Relaxed structures from a DFT study of C on O's site next to C on O's site in In2O3 (Ia-3)

They can include metastable forms, forms that only their symmetry keeps from distorting, and reference structures, such as a clean host or a free molecule. Many lattices were held, and may come from another functional. Learned potentials proposed many of the starting structures, and made any amorphous part.

A supercell with the defect (2 C, 32 In and 46 O atoms, charge +4), relaxed in r2SCAN:
80
Lattice="0 10.157 0 0 0 -10.157 -10.157 0 0" pbc="T T T"
In -5.103 0.018 -10.152
In -2.587 2.268 -10.111
In -7.512 3.007 -10.094
In -0.03 5.001 -10.13
In -2.531 7.3 -10.146
In -7.486 7.859 -10.002
In -10.1 10.103 -9.786
O -6.654 1.299 -9.308
O -3.654 3.78 -9.185
O -8.746 6.367 -9.216
O -1.464 8.809 -9.049
O -0.997 1.456 -8.862
O -9.171 3.609 -8.839
O -4.102 6.539 -8.828
O -5.993 8.769 -8.792
O -3.777 1.006 -8.729
O -6.374 4.141 -8.701
O -1.348 6.025 -8.745
O -8.751 9.033 -8.619
In -5.077 2.573 -7.953
In -0.058 7.535 -7.895
In -2.266 0.029 -7.559
In -7.953 5.075 -7.605
In -2.897 5.09 -7.627
In -7.24 10.149 -7.594
In -0.006 2.588 -7.261
In -5.074 7.599 -7.271
O -8.801 1.006 -6.565
O -6.053 1.437 -6.469
O -1.344 4.132 -6.537
O -6.412 6.045 -6.516
O -3.752 9.17 -6.503
O -4.115 3.657 -6.424
O -9.173 6.504 -6.415
O -0.997 8.733 -6.309
O -8.739 3.762 -6.051
O -3.658 6.382 -6.06
O -1.401 1.348 -6.045
O -6.493 8.818 -6.038
In -10.064 0.012 -5.193
In -5.08 0.012 -5.146
In -7.582 2.247 -5.127
In -2.562 2.914 -5.125
In -5.082 5.076 -5.092
In -0.021 5.143 -5.133
In -7.581 7.24 -5.107
In -2.586 7.89 -5.138
O -3.692 1.373 -4.164
O -8.769 8.756 -4.207
O -6.488 3.735 -4.117
O -1.37 6.58 -4.049
O -1.022 3.784 -3.833
O -4.062 8.699 -3.78
O -6.366 0.958 -3.666
O -9.115 1.463 -3.729
O -3.732 4.14 -3.662
O -6.04 6.508 -3.74
O -8.783 5.966 -3.638
O -1.185 9.492 -3.307
In -5.064 2.6 -2.904
In -9.992 7.474 -2.789
In -7.867 10.036 -2.738
In -3.185 0.05 -2.592
In -2.225 5.14 -2.562
In -7.226 5.047 -2.548
In -0.005 2.723 -2.428
In -5.079 7.591 -2.202
C -0.591 9.99 -2.218
O -1.214 0.938 -1.785
C -9.678 9.393 -1.583
O -8.756 3.899 -1.422
O -3.71 6.098 -1.42
O -6.522 9.122 -1.388
O -4.077 1.484 -1.317
O -5.997 3.675 -1.331
O -0.925 6.433 -1.302
O -1.41 3.636 -1.048
O -6.501 6.386 -0.969
O -3.677 8.862 -0.981
In -5.032 5.114 0.001

A supercell with the defect (2 C, 32 In and 46 O atoms, charge +4), relaxed in HSE06:
80
Lattice="0 10.157 0 0 0 -10.157 -10.157 0 0" pbc="T T T"
In -5.105 0.022 -10.151
In -5.025 5.115 -10.15
In -2.589 2.275 -10.102
In -7.497 3.019 -10.083
In -0.025 5.001 -10.122
In -2.533 7.293 -10.145
In -7.473 7.854 -9.992
In -10.125 10.064 -9.801
O -6.647 1.304 -9.314
O -3.65 3.783 -9.171
O -8.736 6.366 -9.203
O -1.479 8.795 -9.038
O -0.993 1.438 -8.879
O -9.161 3.614 -8.837
O -4.095 6.538 -8.825
O -5.994 8.775 -8.789
O -3.779 1.016 -8.726
O -6.365 4.138 -8.688
O -1.339 6.03 -8.74
O -8.755 9.035 -8.63
In -5.069 2.576 -7.936
In -0.051 7.531 -7.888
In -2.275 0.024 -7.56
In -7.949 5.074 -7.596
In -2.887 5.091 -7.622
In -7.244 10.155 -7.6
In -0.005 2.582 -7.271
In -5.072 7.601 -7.271
O -8.802 1.011 -6.568
O -6.063 1.439 -6.467
O -1.337 4.123 -6.534
O -6.41 6.053 -6.51
O -3.756 9.168 -6.498
O -4.104 3.661 -6.416
O -9.169 6.498 -6.409
O -1.005 8.731 -6.309
O -1.403 1.347 -6.063
O -8.738 3.758 -6.057
O -3.66 6.382 -6.066
O -6.493 8.82 -6.049
In -10.062 0.013 -5.208
In -5.089 0.011 -5.145
In -7.584 2.248 -5.122
In -2.559 2.91 -5.122
In -5.08 5.076 -5.088
In -0.015 5.135 -5.129
In -7.579 7.244 -5.106
In -2.59 7.885 -5.14
O -3.705 1.374 -4.161
O -8.769 8.761 -4.22
O -6.485 3.734 -4.109
O -1.368 6.583 -4.048
O -1.026 3.788 -3.828
O -4.059 8.698 -3.779
O -6.375 0.957 -3.664
O -9.119 1.47 -3.734
O -3.729 4.135 -3.661
O -6.046 6.507 -3.737
O -8.785 5.968 -3.626
O -1.195 9.517 -3.324
In -5.065 2.601 -2.901
In -10.001 7.471 -2.789
In -7.878 10.029 -2.745
In -3.195 0.051 -2.594
In -2.226 5.137 -2.558
In -7.224 5.047 -2.544
In -0.003 2.731 -2.428
In -5.083 7.589 -2.2
C -0.601 10.002 -2.243
O -1.208 0.943 -1.804
C -9.698 9.387 -1.605
O -8.747 3.881 -1.416
O -3.71 6.102 -1.417
O -6.537 9.116 -1.384
O -4.067 1.484 -1.315
O -5.991 3.684 -1.328
O -0.928 6.416 -1.3
O -1.402 3.631 -1.04
O -6.494 6.384 -0.966
O -3.689 8.862 -0.987

A supercell with the defect (2 C, 32 In and 46 O atoms, charge +4), relaxed in PBEsol:
80
Lattice="0 10.157 0 0 0 -10.157 -10.157 0 0" pbc="T T T"
In -5.099 0.02 -10.154
In -5.033 5.116 -10.153
In -2.585 2.268 -10.106
In -7.509 3.007 -10.09
In -0.028 5 -10.128
In -2.531 7.296 -10.148
In -7.484 7.862 -9.999
In -10.103 10.089 -9.798
O -6.637 1.307 -9.3
O -3.658 3.778 -9.181
O -8.75 6.371 -9.21
O -1.466 8.803 -9.05
O -0.991 1.447 -8.866
O -9.166 3.611 -8.835
O -4.098 6.539 -8.827
O -5.99 8.775 -8.79
O -3.771 1.008 -8.731
O -6.373 4.145 -8.698
O -1.348 6.025 -8.747
O -8.75 9.036 -8.62
In -5.078 2.571 -7.952
In -0.057 7.533 -7.895
In -2.262 0.025 -7.56
In -7.955 5.075 -7.602
In -2.897 5.09 -7.627
In -7.238 10.151 -7.595
In -0.005 2.584 -7.262
In -5.073 7.599 -7.27
O -8.797 1.01 -6.563
O -6.055 1.436 -6.465
O -1.344 4.128 -6.536
O -6.412 6.047 -6.512
O -3.75 9.168 -6.499
O -4.114 3.66 -6.426
O -9.17 6.502 -6.414
O -1 8.734 -6.312
O -8.742 3.76 -6.052
O -3.662 6.382 -6.063
O -1.398 1.348 -6.049
O -6.492 8.815 -6.043
In -10.061 0.011 -5.198
In -5.084 0.008 -5.144
In -7.583 2.245 -5.124
In -2.563 2.913 -5.127
In -5.084 5.074 -5.091
In -0.022 5.14 -5.133
In -7.58 7.24 -5.105
In -2.586 7.887 -5.138
O -3.701 1.375 -4.167
O -8.769 8.758 -4.207
O -6.487 3.734 -4.113
O -1.363 6.582 -4.048
O -1.028 3.784 -3.831
O -4.065 8.696 -3.782
O -6.372 0.96 -3.666
O -9.116 1.464 -3.729
O -3.73 4.137 -3.666
O -6.043 6.504 -3.737
O -8.783 5.964 -3.639
O -1.192 9.496 -3.318
In -5.065 2.6 -2.904
In -9.986 7.473 -2.783
In -7.874 10.038 -2.733
In -3.19 0.051 -2.597
In -2.225 5.14 -2.562
In -7.226 5.047 -2.545
In -0.003 2.726 -2.426
In -5.083 7.593 -2.2
C -0.597 9.995 -2.231
O -1.215 0.943 -1.789
C -9.681 9.388 -1.594
O -8.757 3.904 -1.415
O -3.712 6.098 -1.418
O -6.526 9.124 -1.38
O -4.074 1.487 -1.316
O -5.997 3.679 -1.33
O -0.929 6.426 -1.303
O -1.407 3.635 -1.046
O -6.499 6.389 -0.969
O -3.68 8.859 -0.986

A supercell with the defect (2 C, 32 In and 46 O atoms, charge +4), relaxed in RPBE:
80
Lattice="0 10.157 0 0 0 -10.157 -10.157 0 0" pbc="T T T"
In -2.524 7.31 -10.152
In -2.587 2.265 -10.113
In -7.528 2.983 -10.111
In -0.035 4.992 -10.133
In -7.511 7.877 -10.021
In -10.059 10.148 -9.775
O -6.698 1.263 -9.338
O -3.653 3.786 -9.194
O -8.752 6.365 -9.232
O -1.457 8.836 -9.072
O -0.994 1.483 -8.86
O -9.176 3.59 -8.847
O -4.103 6.553 -8.838
O -5.991 8.76 -8.801
O -3.785 1.005 -8.724
O -6.382 4.133 -8.707
O -1.349 6.025 -8.746
O -8.752 9.031 -8.598
In -5.083 2.575 -7.963
In -0.066 7.54 -7.907
In -2.259 0.03 -7.563
In -7.962 5.078 -7.618
In -2.905 5.095 -7.634
In -7.232 10.145 -7.592
In -5.075 7.6 -7.271
In -0.007 2.591 -7.249
O -8.802 1.006 -6.575
O -6.049 1.444 -6.469
O -1.344 4.141 -6.549
O -6.409 6.04 -6.533
O -3.753 9.172 -6.511
O -4.123 3.651 -6.427
O -9.173 6.519 -6.419
O -0.994 8.725 -6.308
O -3.648 6.379 -6.057
O -1.404 1.34 -6.034
O -8.735 3.773 -6.048
O -6.5 8.821 -6.03
In -10.057 0.004 -5.19
In -5.078 0.01 -5.141
In -7.581 2.247 -5.131
In -2.564 2.919 -5.132
In -5.085 5.077 -5.095
In -0.029 5.154 -5.137
In -7.581 7.236 -5.107
In -2.581 7.893 -5.132
O -3.677 1.369 -4.171
O -8.756 8.76 -4.192
O -6.495 3.739 -4.123
O -1.359 6.587 -4.041
O -1.023 3.773 -3.842
O -4.066 8.691 -3.782
O -6.359 0.965 -3.655
O -9.115 1.468 -3.732
O -3.733 4.147 -3.66
O -6.037 6.515 -3.746
O -8.785 5.952 -3.635
O -1.177 9.474 -3.28
In -5.059 2.602 -2.909
In -9.96 7.476 -2.766
In -7.869 10.061 -2.716
In -3.178 0.05 -2.591
In -2.22 5.148 -2.566
In -7.225 5.043 -2.547
In -0.01 2.715 -2.425
In -5.083 7.595 -2.201
C -0.578 9.98 -2.19
O -1.208 0.932 -1.748
C -9.651 9.389 -1.557
O -8.765 3.905 -1.43
O -3.716 6.098 -1.427
O -6.515 9.128 -1.393
O -4.081 1.495 -1.314
O -5.996 3.662 -1.328
O -0.919 6.449 -1.295
O -1.423 3.644 -1.055
O -6.522 6.388 -0.973
O -3.665 8.867 -0.979
In -5.103 0.018 0
In -5.043 5.12 -0.001
